Relaxed surfaces of Nb (Im-3m)

Miller indices refer to the conventional cell with roughly a = 3.3 Å. A slab's termination, or an adsorbate's site, needn't be the most stable one. Unless it was free, the lattice is the bulk crystal's, which may come from another functional.

A (111) slab (Nb9), relaxed in r2SCAN:
9
Lattice="4.6702 0 0 2.3351 4.0445 0 0 0 22.4063" pbc="T T F"
Nb 0 0 7.726
Nb 2.335 1.348 8.453
Nb 4.67 2.696 9.227
Nb 0 0 10.312
Nb 2.335 1.348 11.203
Nb 4.67 2.696 12.095
Nb 0 0 13.179
Nb 2.335 1.348 13.953
Nb 4.67 2.696 14.68

A (111) slab with H added as an adsorbate (HNb27), relaxed in r2SCAN with the first 15 atoms held:
28
Lattice="7.0052 4.0445 0 0 8.089 0 0 0 22.4063" pbc="T T F"
Nb 0 0 6.476
Nb 2.335 4.044 6.476
Nb 4.67 8.089 6.476
Nb 2.335 1.348 7.203
Nb 0 5.393 7.203
Nb 4.67 5.393 7.203
Nb 0 2.696 7.977
Nb 4.67 2.696 7.977
Nb 2.335 6.741 7.977
Nb 0 0 9.062
Nb 2.335 4.044 9.062
Nb 4.67 8.089 9.062
Nb 2.335 1.348 9.953
Nb 0 5.393 9.953
Nb 4.67 5.393 9.953
Nb 2.338 6.741 10.849
Nb 7.004 6.74 10.867
Nb 4.672 10.785 10.867
Nb 2.322 4.047 11.927
Nb 4.661 8.101 11.93
Nb 0.012 8.08 11.966
Nb 0.039 5.384 12.698
Nb 4.641 5.407 12.698
Nb 2.353 9.412 12.696
Nb 0.013 2.627 13.458
Nb 2.345 6.754 13.466
Nb 4.751 10.787 13.464
H 6.062 4.528 13.768

A (111) slab with H added as an adsorbate (HNb27), relaxed in r2SCAN with the first 15 atoms held:
28
Lattice="7.0052 4.0445 0 0 8.089 0 0 0 22.4063" pbc="T T F"
Nb 0 0 6.476
Nb 2.335 4.044 6.476
Nb 4.67 8.089 6.476
Nb 2.335 1.348 7.203
Nb 0 5.393 7.203
Nb 4.67 5.393 7.203
Nb 0 2.696 7.977
Nb 4.67 2.696 7.977
Nb 2.335 6.741 7.977
Nb 0 0 9.062
Nb 2.335 4.044 9.062
Nb 4.67 8.089 9.062
Nb 2.335 1.348 9.953
Nb 0 5.393 9.953
Nb 4.67 5.393 9.953
Nb 0.015 2.687 10.87
Nb 2.341 6.747 10.856
Nb 4.668 10.777 10.856
Nb 2.339 4.046 11.928
Nb 0.001 8.085 11.928
Nb 4.67 8.089 11.921
Nb 4.675 5.397 12.693
Nb 7.004 9.431 12.693
Nb 2.333 1.349 12.792
Nb 4.69 2.721 13.449
Nb 2.324 6.711 13.449
Nb 0.087 2.646 13.495
H 1.592 1.777 14.509

A (111) slab with H added as an adsorbate (HNb27), relaxed in r2SCAN with the first 15 atoms held:
28
Lattice="7.0052 4.0445 0 0 8.089 0 0 0 22.4063" pbc="T T F"
Nb 0 0 6.476
Nb 2.335 4.044 6.476
Nb 4.67 8.089 6.476
Nb 2.335 1.348 7.203
Nb 0 5.393 7.203
Nb 4.67 5.393 7.203
Nb 0 2.696 7.977
Nb 4.67 2.696 7.977
Nb 2.335 6.741 7.977
Nb 0 0 9.062
Nb 2.335 4.044 9.062
Nb 4.67 8.089 9.062
Nb 2.335 1.348 9.953
Nb 0 5.393 9.953
Nb 4.67 5.393 9.953
Nb 0.013 2.689 10.873
Nb 4.658 2.689 10.873
Nb 2.335 6.755 10.873
Nb 6.996 4.039 11.923
Nb 2.335 4.056 11.923
Nb 4.68 8.083 11.923
Nb 2.335 1.348 12.734
Nb 0 5.393 12.701
Nb 4.67 5.393 12.701
Nb 0.058 2.663 13.476
Nb 4.612 2.663 13.476
Nb 2.335 6.808 13.476
H 2.335 1.348 14.609
